Relaxed structures: Fm-3m Ca(111) on Fm-3m PoO2(111)

1 cell of Ca(111) on 1 of PoO2(111), with [1-10] along [10-1]; the film is strained by −2.1% and −2.1% in the plane and +0.5% along its normal. The learned potential PET-MAD placed the film on the substrate, for up to three pairs of terminations. DFT then relaxed up to 6 Å on each side of the interface, with the rest of the substrate held and the rest of the film rigid, and the same atoms of each slab alone.

The interface (4 Ca, 12 O and 6 Po atoms), relaxed in r2SCAN+rVV10:
22
Lattice="3.8459 0 0 -1.9229 3.3306 0 0 0 43.2" pbc="T T F"
O 3.729 0.058 6.902
Po 2.076 1.027 7.668
O -0.147 2.298 8.495
O 1.988 1.062 9.929
Po -0.131 2.32 10.783
O -1.884 3.295 11.568
O 0 2.22 13.185
Po 0 0 13.97
O 1.923 1.11 14.755
O 0 0 16.325
Po 1.923 1.11 17.11
O 0 2.22 17.895
O 1.935 1.143 19.477
Po -0.005 2.114 20.258
O 0.003 0.033 21.077
Po -1.105 2.9 23.25
O -0.644 2.615 25.557
Ca 3.169 0.412 25.884
O 1.272 1.515 27.781
Ca -0.654 2.625 28.292
Ca 1.267 1.502 31.871
Ca 3.187 0.401 35.035

The slab of Fm-3m PoO2(111) alone (12 O and 6 Po atoms), relaxed in r2SCAN+rVV10:
18
Lattice="3.8459 0 0 -1.9229 3.3306 0 0 0 30.72" pbc="T T F"
O 3.729 0.058 6.728
Po 2.076 1.027 7.494
O -0.147 2.298 8.321
O 1.988 1.062 9.755
Po -0.131 2.32 10.609
O -1.884 3.295 11.393
O 0 2.22 13.011
Po 0 0 13.796
O 1.923 1.11 14.581
O 0 0 16.151
Po 1.923 1.11 16.936
O 0 2.22 17.721
O 1.923 1.055 19.33
Po -0.001 2.342 20.116
O 1.923 3.257 20.95
O 0 2.357 22.381
Po 1.922 3.129 23.218
O 1.922 1.215 23.988

The strained slab of Fm-3m Ca(111) alone (4 Ca atoms), relaxed in r2SCAN+rVV10:
4
Lattice="3.8459 0 0 -1.9229 3.3306 0 0 0 23.04" pbc="T T F"
Ca -0.128 2.168 6.764
Ca 1.796 1.062 9.905
Ca 1.806 3.29 13.111
Ca -0.119 2.189 16.276
